Relaxed structures from a DFT study of these cases:
- bis(ethylbenzene)molybdenum adsorbed on a full inhibitor layer of acetic acid (bound by AcOH → C2H3O* + O* + ½ H2; 3.9 per nm²) on bare Mo(110)
- the reaction Mo(PhEt)2 → C16H19Mo* + H* (by C-H scission; Mo(PhEt)2 = bis(ethylbenzene)molybdenum) at a full inhibitor layer of acetic acid (bound by AcOH → C2H3O* + O* + ½ H2; 3.9 per nm²) on bare Mo(110)
- bis(ethylbenzene)molybdenum adsorbed on a full inhibitor layer of acetic acid (bound by AcOH → C2H3O* + O* + ½ H2; 3.9 per nm²), less one molecule per cell, on bare Mo(110)
- the reaction Mo(PhEt)2 → C16H19Mo* + H* (by C-H scission; Mo(PhEt)2 = bis(ethylbenzene)molybdenum) at a full inhibitor layer of acetic acid (bound by AcOH → C2H3O* + O* + ½ H2; 3.9 per nm²), less one molecule per cell, on bare Mo(110)

They can include metastable forms and reference structures, such as a clean host or a free molecule. Learned potentials proposed many of the starting structures, and made any amorphous part.

A slab (C26H35Mo89O10, net moment 0.5 μB), relaxed in r2SCAN+rVV10 with the first 44 atoms held:
160
Lattice="12.9631 0 0 -6.1003 11.8623 0 0 0 27.5" pbc="T T F"
Mo 6.482 0 6
Mo 9.15 0.539 6
Mo 11.819 1.078 6
Mo 1.525 1.618 6
Mo 4.194 2.157 6
Mo 6.863 2.696 6
Mo 9.532 3.235 6
Mo -0.762 3.774 6
Mo 1.906 4.314 6
Mo 4.575 4.853 6
Mo 7.244 5.392 6
Mo -3.05 5.931 6
Mo -0.381 6.47 6
Mo 2.288 7.01 6
Mo 4.957 7.549 6
Mo 7.625 8.088 6
Mo -2.669 8.627 6
Mo 0 9.166 6
Mo 2.669 9.706 6
Mo 5.338 10.245 6
Mo -4.957 10.784 6
Mo -2.288 11.323 6
Mo 0 0 8.223
Mo 2.669 0.539 8.223
Mo 5.338 1.078 8.223
Mo 8.007 1.618 8.223
Mo 10.676 2.157 8.223
Mo 0.381 2.696 8.223
Mo 3.05 3.235 8.223
Mo 5.719 3.774 8.223
Mo 8.388 4.314 8.223
Mo -1.906 4.853 8.223
Mo 0.763 5.392 8.223
Mo 3.431 5.931 8.223
Mo 6.1 6.47 8.223
Mo 8.769 7.01 8.223
Mo -1.525 7.549 8.223
Mo 1.144 8.088 8.223
Mo 3.813 8.627 8.223
Mo 6.482 9.166 8.223
Mo -3.813 9.706 8.223
Mo -1.144 10.245 8.223
Mo 1.525 10.784 8.223
Mo 4.194 11.323 8.223
Mo 1.891 4.324 10.433
Mo 9.9 5.91 10.421
Mo 2.312 7.024 10.443
Mo 0.021 9.156 10.362
Mo 5.345 10.265 10.428
Mo 0.389 11.826 10.419
Mo 9.161 0.556 10.501
Mo 11.837 1.067 10.471
Mo 1.534 1.621 10.465
Mo 4.175 2.164 10.472
Mo 6.853 2.71 10.47
Mo 9.52 3.247 10.516
Mo -0.755 3.748 10.455
Mo 4.605 4.858 10.456
Mo 7.262 5.412 10.474
Mo -0.391 6.464 10.458
Mo 4.976 7.552 10.493
Mo 7.611 8.1 10.49
Mo -2.656 8.628 10.483
Mo 2.682 9.713 10.453
Mo -4.911 10.785 10.458
Mo -2.281 11.34 10.484
Mo 12.924 0.058 12.591
Mo 3.077 3.277 12.615
Mo 5.721 3.818 12.608
Mo 0.762 5.429 12.558
Mo -1.509 7.622 12.592
Mo 1.131 8.085 12.618
Mo 3.921 8.72 12.599
Mo -1.113 10.257 12.65
Mo 1.455 10.707 12.57
Mo 5.394 1.077 12.656
Mo 7.932 1.551 12.699
Mo 10.635 2.228 12.691
Mo 0.238 2.789 12.693
Mo 8.377 4.296 12.716
Mo -1.844 4.897 12.671
Mo 3.373 5.907 12.666
Mo 8.882 6.996 12.731
Mo 6.603 9.224 12.665
Mo -3.897 9.775 12.68
Mo 4.17 11.266 12.707
Mo 2.644 0.59 12.751
Mo 6.043 6.493 12.767
O 1.823 6.624 13.822
O 4.419 7.17 13.815
O 2.566 11.831 13.824
O 9.058 2.74 13.885
O -0.252 4.372 13.92
C 4.581 2.363 14.134
O 11.435 0.575 14.158
C -0.514 1.519 14.222
O 9.532 5.415 14.2
C -2.449 6.416 14.184
C 8.036 8.265 14.237
O 3.219 2.046 14.295
O 6.677 7.915 14.275
C -2.048 11.046 14.331
O -3.42 11.059 14.344
H 5.98 3.728 15.087
C 5.17 3.025 15.353
H 2.675 9.38 15.391
H 0.356 8.556 15.51
C -0.014 1.757 15.613
H 0.871 2.395 15.597
H 3.772 6.141 15.601
C -1.895 6.657 15.557
H -1.449 7.65 15.617
C 8.465 8.655 15.626
H -3.451 8.944 15.667
C -1.504 11.374 15.693
H -0.419 11.481 15.687
H 1.468 5.225 15.834
H -1.119 5.915 15.776
H 4.404 3.577 15.904
H 5.635 2.284 16.015
H 7.858 9.489 15.994
H 4.126 0.421 16.081
H 0.255 0.805 16.084
H -0.79 2.246 16.212
H -2.686 6.579 16.308
H 8.304 7.8 16.293
H 9.769 0.218 16.431
C 0.862 8.827 16.433
C 2.189 9.303 16.362
H -1.768 10.558 16.377
C 3.358 5.972 16.587
H 5.628 7.351 16.596
H 4.789 9.857 16.557
C 2.043 5.462 16.722
H 6.419 5.005 16.864
H 11.271 0.363 17.347
C 4.178 11.778 17.349
C 4.275 10.253 17.439
C 2.906 9.652 17.535
H 7.568 6.106 17.618
C 5.528 6.857 17.567
C 6.548 5.722 17.675
C 4.123 6.353 17.724
H -0.792 8.307 17.748
C 0.218 8.694 17.689
Mo 2.149 7.5 17.755
C 1.466 5.338 18.01
H 0.447 4.987 18.115
H 9.721 0.317 18.199
H 5.729 7.609 18.337
H 4.864 9.964 18.316
H 6.441 5.184 18.62
C 2.25 9.519 18.791
C 0.915 9.049 18.872
C 3.534 6.21 19.012
C 2.213 5.71 19.157
H 2.791 9.765 19.698
H 0.438 8.936 19.838
H 4.091 6.523 19.888
H 1.768 5.639 20.142

A slab (C10H15Mo88O10), relaxed in r2SCAN+rVV10 with the first 44 atoms held:
123
Lattice="12.9631 0 0 -6.1003 11.8623 0 0 0 25" pbc="T T F"
Mo 6.482 0 6
Mo 9.15 0.539 6
Mo 11.819 1.078 6
Mo 1.525 1.618 6
Mo 4.194 2.157 6
Mo 6.863 2.696 6
Mo 9.532 3.235 6
Mo -0.762 3.774 6
Mo 1.906 4.314 6
Mo 4.575 4.853 6
Mo 7.244 5.392 6
Mo -3.05 5.931 6
Mo -0.381 6.47 6
Mo 2.288 7.01 6
Mo 4.957 7.549 6
Mo 7.625 8.088 6
Mo -2.669 8.627 6
Mo 0 9.166 6
Mo 2.669 9.706 6
Mo 5.338 10.245 6
Mo -4.957 10.784 6
Mo -2.288 11.323 6
Mo 0 0 8.223
Mo 2.669 0.539 8.223
Mo 5.338 1.078 8.223
Mo 8.007 1.618 8.223
Mo 10.676 2.157 8.223
Mo 0.381 2.696 8.223
Mo 3.05 3.235 8.223
Mo 5.719 3.774 8.223
Mo 8.388 4.314 8.223
Mo -1.906 4.853 8.223
Mo 0.763 5.392 8.223
Mo 3.431 5.931 8.223
Mo 6.1 6.47 8.223
Mo 8.769 7.01 8.223
Mo -1.525 7.549 8.223
Mo 1.144 8.088 8.223
Mo 3.813 8.627 8.223
Mo 6.482 9.166 8.223
Mo -3.813 9.706 8.223
Mo -1.144 10.245 8.223
Mo 1.525 10.784 8.223
Mo 4.194 11.323 8.223
Mo 1.549 1.612 10.445
Mo 9.49 3.261 10.445
Mo -0.738 3.73 10.432
Mo 1.883 4.305 10.398
Mo 2.308 7.011 10.439
Mo 0.021 9.121 10.391
Mo 2.697 9.738 10.418
Mo 0.389 11.825 10.412
Mo 9.159 0.574 10.512
Mo 11.834 1.066 10.489
Mo 4.174 2.147 10.464
Mo 6.844 2.712 10.47
Mo 4.581 4.851 10.462
Mo 7.249 5.425 10.481
Mo 9.894 5.914 10.456
Mo -0.402 6.447 10.479
Mo 4.972 7.572 10.484
Mo 7.618 8.101 10.493
Mo -2.67 8.615 10.476
Mo 5.342 10.267 10.452
Mo -4.914 10.8 10.471
Mo -2.274 11.322 10.478
Mo 1.192 8.147 12.544
Mo 0.335 2.745 12.642
Mo 3.038 3.271 12.601
Mo 5.726 3.793 12.619
Mo -1.881 4.761 12.647
Mo 3.383 5.866 12.56
Mo 3.829 8.642 12.637
Mo 6.591 9.239 12.637
Mo -1.117 10.244 12.619
Mo 1.467 10.732 12.566
Mo -0.02 0.108 12.657
Mo 5.36 1.068 12.653
Mo 7.918 1.552 12.697
Mo 8.335 4.284 12.741
Mo 0.826 5.442 12.661
Mo 6.054 6.472 12.699
Mo 8.929 6.964 12.748
Mo -1.512 7.558 12.677
Mo -3.87 9.735 12.672
Mo 4.192 11.218 12.72
Mo 2.602 0.6 12.782
Mo 10.597 2.283 12.764
O 0.108 7.026 13.79
O 4.402 7.071 13.784
O 2.58 11.834 13.816
O 8.988 2.725 13.933
O -0.235 4.27 13.864
C 4.561 2.391 14.109
O 6.75 7.874 14.17
C 8.071 8.371 14.208
C 11.79 1.375 14.257
O 3.206 2.085 14.307
C -2.771 5.75 14.301
O -3.319 11.039 14.314
C -1.938 11.136 14.298
O 5.506 11.852 14.266
O 8.827 5.563 14.358
H 5.955 3.89 14.919
C 5.176 3.162 15.251
C -0.748 1.853 15.618
H -0.525 2.918 15.627
H -1.096 6.173 15.585
C 8.421 8.69 15.633
H -0.34 11.67 15.644
C -2.166 6 15.652
H -3.504 8.998 15.733
C -1.413 11.478 15.661
H 4.416 3.729 15.793
H 5.711 2.494 15.934
H 0.126 1.296 15.971
H 7.781 9.49 16.018
H 4.156 0.475 16.08
H -2.644 6.841 16.159
H 8.245 7.796 16.24
H 11.388 1.658 16.31
H -2.342 5.105 16.259
H -1.6 10.625 16.324

A slab (C26H35Mo89O10), relaxed in r2SCAN+rVV10 with the first 44 atoms held:
160
Lattice="12.9631 0 0 -6.1003 11.8623 0 0 0 27.5" pbc="T T F"
Mo 6.482 0 6
Mo 9.15 0.539 6
Mo 11.819 1.078 6
Mo 1.525 1.618 6
Mo 4.194 2.157 6
Mo 6.863 2.696 6
Mo 9.532 3.235 6
Mo -0.762 3.774 6
Mo 1.906 4.314 6
Mo 4.575 4.853 6
Mo 7.244 5.392 6
Mo -3.05 5.931 6
Mo -0.381 6.47 6
Mo 2.288 7.01 6
Mo 4.957 7.549 6
Mo 7.625 8.088 6
Mo -2.669 8.627 6
Mo 0 9.166 6
Mo 2.669 9.706 6
Mo 5.338 10.245 6
Mo -4.957 10.784 6
Mo -2.288 11.323 6
Mo 0 0 8.223
Mo 2.669 0.539 8.223
Mo 5.338 1.078 8.223
Mo 8.007 1.618 8.223
Mo 10.676 2.157 8.223
Mo 0.381 2.696 8.223
Mo 3.05 3.235 8.223
Mo 5.719 3.774 8.223
Mo 8.388 4.314 8.223
Mo -1.906 4.853 8.223
Mo 0.763 5.392 8.223
Mo 3.431 5.931 8.223
Mo 6.1 6.47 8.223
Mo 8.769 7.01 8.223
Mo -1.525 7.549 8.223
Mo 1.144 8.088 8.223
Mo 3.813 8.627 8.223
Mo 6.482 9.166 8.223
Mo -3.813 9.706 8.223
Mo -1.144 10.245 8.223
Mo 1.525 10.784 8.223
Mo 4.194 11.323 8.223
Mo 0.003 9.163 10.348
Mo 6.858 2.697 10.45
Mo 9.907 5.909 10.417
Mo 2.665 9.722 10.423
Mo 5.342 10.26 10.409
Mo 0.385 11.824 10.396
Mo 9.164 0.555 10.491
Mo 11.842 1.07 10.466
Mo 1.536 1.619 10.463
Mo 4.166 2.16 10.469
Mo 9.527 3.251 10.511
Mo -0.732 3.754 10.458
Mo 1.93 4.353 10.489
Mo 4.59 4.857 10.487
Mo 7.25 5.415 10.486
Mo -0.38 6.465 10.466
Mo 2.313 7.044 10.453
Mo 4.944 7.539 10.497
Mo 7.603 8.096 10.468
Mo -2.662 8.624 10.483
Mo -4.918 10.78 10.455
Mo -2.293 11.332 10.483
Mo 1.435 10.723 12.54
Mo 12.927 0.048 12.575
Mo 5.378 1.038 12.609
Mo 3.089 3.203 12.632
Mo 5.771 3.778 12.628
Mo 0.807 5.441 12.591
Mo 6.119 6.419 12.639
Mo -1.524 7.624 12.59
Mo 1.118 8.121 12.601
Mo 3.866 8.73 12.61
Mo 6.543 9.171 12.631
Mo -1.137 10.253 12.645
Mo 7.945 1.561 12.677
Mo 10.662 2.212 12.683
Mo 0.255 2.782 12.694
Mo 8.405 4.264 12.718
Mo -1.819 4.892 12.669
Mo 8.899 6.971 12.718
Mo -3.938 9.735 12.671
Mo 4.164 11.282 12.668
Mo 2.625 0.571 12.761
Mo 3.39 5.959 13.108
H 4.294 4.458 13.577
O 2.551 11.835 13.798
O 9.084 2.72 13.885
O -0.24 4.362 13.914
O 1.571 6.747 14.01
O 11.424 0.546 14.14
C -0.519 1.49 14.206
C 4.597 2.136 14.176
O 9.567 5.391 14.198
C -2.434 6.409 14.177
O 6.604 7.809 14.205
C 7.96 8.21 14.208
O 3.232 1.965 14.347
O 3.865 7.806 14.277
O -3.457 11.004 14.346
C -2.093 10.959 14.354
H 5.913 3.577 15.152
C 3.403 5.339 15.252
C 5.312 2.679 15.382
H 2.462 10.335 15.422
H 1.441 4.42 15.451
C -1.856 6.656 15.536
H -1.296 7.594 15.54
C 0.002 1.674 15.597
H 0.866 2.339 15.598
H 5.322 6.303 15.611
C 8.356 8.58 15.612
H 5.005 9.911 15.608
H -3.557 8.854 15.675
H 0.268 9.241 15.706
C -1.57 11.27 15.728
H -0.491 11.414 15.736
H 6.028 1.941 15.756
H -1.166 5.842 15.788
Mo 2.667 7.28 15.827
H 0.325 0.708 15.999
C 2.359 4.671 15.971
H 7.759 9.422 15.977
H 4.032 0.294 16.135
C 4.496 5.773 16.08
H -0.776 2.089 16.247
H 4.606 2.943 16.169
C 2.342 9.548 16.159
H 7.314 5.227 16.318
H -2.644 6.707 16.292
H 8.172 7.721 16.27
C 1.102 8.935 16.327
H -1.819 10.43 16.39
C 4.828 9.747 16.678
C 3.506 9.076 16.873
H 5.618 9.076 17.026
H 4.174 11.791 17
C 0.984 7.809 17.194
C 2.54 4.238 17.279
H 0.048 7.278 17.281
H 7.176 3.829 17.385
C 7.241 4.918 17.364
C 4.725 5.245 17.387
C 4.88 11.077 17.43
H 5.875 11.518 17.373
H 1.742 3.682 17.762
H 8.168 5.21 17.861
C 3.326 8.108 17.891
C 3.741 4.481 17.975
C 2.093 7.454 18.027
C 6.032 5.556 18.057
H 6.175 6.645 18.058
H 4.172 7.797 18.49
H 4.628 10.939 18.484
H 2.013 6.617 18.709
H 3.886 4.077 18.972
H 5.992 5.238 19.102

A slab (C26H35Mo89O10), relaxed in r2SCAN+rVV10 with the first 44 atoms held:
160
Lattice="12.9631 0 0 -6.1003 11.8623 0 0 0 27.5" pbc="T T F"
Mo 6.482 0 6
Mo 9.15 0.539 6
Mo 11.819 1.078 6
Mo 1.525 1.618 6
Mo 4.194 2.157 6
Mo 6.863 2.696 6
Mo 9.532 3.235 6
Mo -0.762 3.774 6
Mo 1.906 4.314 6
Mo 4.575 4.853 6
Mo 7.244 5.392 6
Mo -3.05 5.931 6
Mo -0.381 6.47 6
Mo 2.288 7.01 6
Mo 4.957 7.549 6
Mo 7.625 8.088 6
Mo -2.669 8.627 6
Mo 0 9.166 6
Mo 2.669 9.706 6
Mo 5.338 10.245 6
Mo -4.957 10.784 6
Mo -2.288 11.323 6
Mo 0 0 8.223
Mo 2.669 0.539 8.223
Mo 5.338 1.078 8.223
Mo 8.007 1.618 8.223
Mo 10.676 2.157 8.223
Mo 0.381 2.696 8.223
Mo 3.05 3.235 8.223
Mo 5.719 3.774 8.223
Mo 8.388 4.314 8.223
Mo -1.906 4.853 8.223
Mo 0.763 5.392 8.223
Mo 3.431 5.931 8.223
Mo 6.1 6.47 8.223
Mo 8.769 7.01 8.223
Mo -1.525 7.549 8.223
Mo 1.144 8.088 8.223
Mo 3.813 8.627 8.223
Mo 6.482 9.166 8.223
Mo -3.813 9.706 8.223
Mo -1.144 10.245 8.223
Mo 1.525 10.784 8.223
Mo 4.194 11.323 8.223
Mo 9.907 5.915 10.423
Mo 2.316 7.022 10.443
Mo 0.002 9.137 10.359
Mo 2.687 9.731 10.394
Mo 5.341 10.257 10.424
Mo 0.383 11.827 10.385
Mo 9.168 0.571 10.484
Mo 11.844 1.073 10.471
Mo 1.539 1.63 10.474
Mo 4.168 2.154 10.464
Mo 6.848 2.709 10.454
Mo 9.522 3.251 10.491
Mo -0.733 3.764 10.471
Mo 1.917 4.325 10.462
Mo 4.587 4.849 10.476
Mo 7.253 5.419 10.476
Mo -0.384 6.46 10.486
Mo 4.955 7.541 10.502
Mo 7.606 8.096 10.491
Mo -2.667 8.61 10.502
Mo -4.918 10.781 10.45
Mo -2.29 11.323 10.476
Mo 1.196 8.169 12.54
Mo 1.444 10.746 12.509
Mo 12.923 0.057 12.596
Mo 5.38 1.055 12.598
Mo 5.685 3.782 12.592
Mo 0.766 5.476 12.637
Mo 3.834 8.713 12.626
Mo -1.144 10.264 12.627
Mo 2.622 0.575 12.738
Mo 7.921 1.557 12.662
Mo 10.604 2.251 12.702
Mo 0.248 2.804 12.684
Mo 3.072 3.28 12.73
Mo 8.382 4.29 12.704
Mo -1.9 4.873 12.675
Mo 8.919 7 12.738
Mo -1.477 7.562 12.697
Mo 6.586 9.228 12.652
Mo -3.922 9.774 12.661
Mo 4.17 11.26 12.654
Mo 3.369 5.878 12.81
Mo 6.027 6.5 12.76
H 6.751 4.902 13.741
O 2.566 11.837 13.774
O 9.021 2.71 13.896
O -0.315 4.348 13.903
O 0.475 7.011 14.024
O 4.334 7.282 13.977
O 11.351 0.617 14.089
C -0.538 1.508 14.197
C 4.608 2.175 14.164
O 9.52 5.38 14.19
C 8.047 8.262 14.219
O 3.229 1.957 14.328
C -2.47 6.394 14.253
O 6.684 7.914 14.25
C -2.121 10.912 14.346
O -3.48 11.029 14.335
Mo 2.429 7.464 14.867
C 3.093 5.243 15.148
H 1.406 10.518 15.136
H 1.047 4.56 15.361
H 5.177 5.775 15.397
H 3.85 10.12 15.373
C 5.37 2.362 15.455
H 5.946 3.286 15.467
H 6.091 1.549 15.582
C -0.102 1.678 15.618
C 8.475 8.658 15.607
H -3.426 8.884 15.645
H 0.871 2.166 15.661
C -2.008 6.524 15.675
C 1.754 9.638 15.657
C -1.614 11.146 15.741
C 2.026 4.609 15.822
C 3.152 9.411 15.801
H -0.531 11.227 15.791
C 4.329 5.283 15.855
H -1.267 5.741 15.875
H -1.543 7.489 15.855
H -0.182 8.803 15.922
H 7.924 9.541 15.948
H -0.02 0.698 16.103
H 4.029 0.185 16.157
H -0.831 2.283 16.171
H 7.278 4.66 16.193
H 5.658 8.275 16.192
C 0.863 8.706 16.173
H 4.683 2.367 16.303
H 8.269 7.835 16.299
H -2.853 6.399 16.355
H -1.935 10.309 16.375
H 6.867 6.291 16.693
C 3.618 8.436 16.74
C 1.329 7.571 16.884
C 2.181 4.083 17.102
C 4.508 4.74 17.119
C 7.036 5.278 17.059
C 5.069 8.404 17.105
H 0.638 6.819 17.238
H 5.366 10.56 17.171
C 2.698 7.523 17.257
H 1.331 3.625 17.597
C 3.407 4.146 17.746
H 7.92 5.297 17.7
H 5.256 7.54 17.744
C 5.839 4.751 17.837
C 5.5 9.689 17.815
H 3.046 6.715 17.888
H 6.556 9.635 18.086
H 6.048 3.726 18.167
H 3.521 3.725 18.742
H 4.921 9.852 18.727
H 5.726 5.328 18.765

A slab (C10H15Mo88O10), relaxed in r2SCAN+rVV10 with the first 44 atoms held:
123
Lattice="12.9631 0 0 -6.1003 11.8623 0 0 0 25" pbc="T T F"
Mo 6.482 0 6
Mo 9.15 0.539 6
Mo 11.819 1.078 6
Mo 1.525 1.618 6
Mo 4.194 2.157 6
Mo 6.863 2.696 6
Mo 9.532 3.235 6
Mo -0.762 3.774 6
Mo 1.906 4.314 6
Mo 4.575 4.853 6
Mo 7.244 5.392 6
Mo -3.05 5.931 6
Mo -0.381 6.47 6
Mo 2.288 7.01 6
Mo 4.957 7.549 6
Mo 7.625 8.088 6
Mo -2.669 8.627 6
Mo 0 9.166 6
Mo 2.669 9.706 6
Mo 5.338 10.245 6
Mo -4.957 10.784 6
Mo -2.288 11.323 6
Mo 0 0 8.223
Mo 2.669 0.539 8.223
Mo 5.338 1.078 8.223
Mo 8.007 1.618 8.223
Mo 10.676 2.157 8.223
Mo 0.381 2.696 8.223
Mo 3.05 3.235 8.223
Mo 5.719 3.774 8.223
Mo 8.388 4.314 8.223
Mo -1.906 4.853 8.223
Mo 0.763 5.392 8.223
Mo 3.431 5.931 8.223
Mo 6.1 6.47 8.223
Mo 8.769 7.01 8.223
Mo -1.525 7.549 8.223
Mo 1.144 8.088 8.223
Mo 3.813 8.627 8.223
Mo 6.482 9.166 8.223
Mo -3.813 9.706 8.223
Mo -1.144 10.245 8.223
Mo 1.525 10.784 8.223
Mo 4.194 11.323 8.223
Mo 1.883 4.311 10.405
Mo 9.91 5.915 10.432
Mo 2.309 7.016 10.43
Mo 0.02 9.135 10.384
Mo 2.697 9.732 10.411
Mo 5.335 10.256 10.441
Mo 0.384 11.828 10.407
Mo 9.162 0.563 10.497
Mo 11.839 1.07 10.476
Mo 1.532 1.618 10.464
Mo 4.172 2.154 10.465
Mo 6.845 2.714 10.469
Mo 9.519 3.251 10.508
Mo -0.737 3.762 10.477
Mo 4.586 4.852 10.468
Mo 7.26 5.414 10.476
Mo -0.4 6.459 10.489
Mo 4.979 7.562 10.485
Mo 7.611 8.096 10.489
Mo -2.676 8.615 10.49
Mo -4.918 10.784 10.458
Mo -2.282 11.328 10.482
Mo 1.205 8.17 12.542
Mo 12.918 0.063 12.606
Mo 3.032 3.276 12.617
Mo 5.722 3.788 12.608
Mo 3.386 5.855 12.556
Mo 3.821 8.631 12.63
Mo -1.133 10.28 12.626
Mo 1.445 10.734 12.556
Mo 5.38 1.086 12.657
Mo 7.921 1.542 12.687
Mo 10.627 2.23 12.711
Mo 0.248 2.814 12.698
Mo 8.363 4.284 12.704
Mo -1.889 4.838 12.677
Mo 0.824 5.487 12.671
Mo 8.886 6.987 12.746
Mo -1.489 7.567 12.68
Mo 6.596 9.221 12.652
Mo -3.908 9.77 12.673
Mo 4.165 11.235 12.681
Mo 2.629 0.579 12.751
Mo 6.055 6.476 12.756
O 0.174 7.079 13.813
O 4.378 7.071 13.791
O 2.567 11.823 13.8
O 9.028 2.721 13.881
O -0.285 4.374 13.909
O 11.374 0.618 14.1
C 4.557 2.381 14.127
C -0.537 1.528 14.217
O 9.502 5.354 14.198
C -2.519 6.379 14.235
C 7.994 8.241 14.235
O 3.204 2.036 14.288
O 6.632 7.913 14.252
O -3.405 11.035 14.341
C -2.036 11.033 14.334
H 5.927 3.817 15.042
C 5.126 3.103 15.322
C -0.115 1.736 15.636
C -1.999 6.584 15.626
C 8.406 8.644 15.625
H 0.783 2.353 15.682
H -1.497 7.546 15.728
H -3.503 8.9 15.683
C -1.489 11.359 15.693
H -0.406 11.474 15.678
H 4.345 3.669 15.839
H -1.261 5.804 15.841
H 5.6 2.4 16.016
H 7.817 9.501 15.966
H 4.139 0.4 16.092
H 0.094 0.771 16.112
H -0.914 2.234 16.195
H -2.815 6.512 16.346
H 8.202 7.809 16.303
H -1.744 10.536 16.372
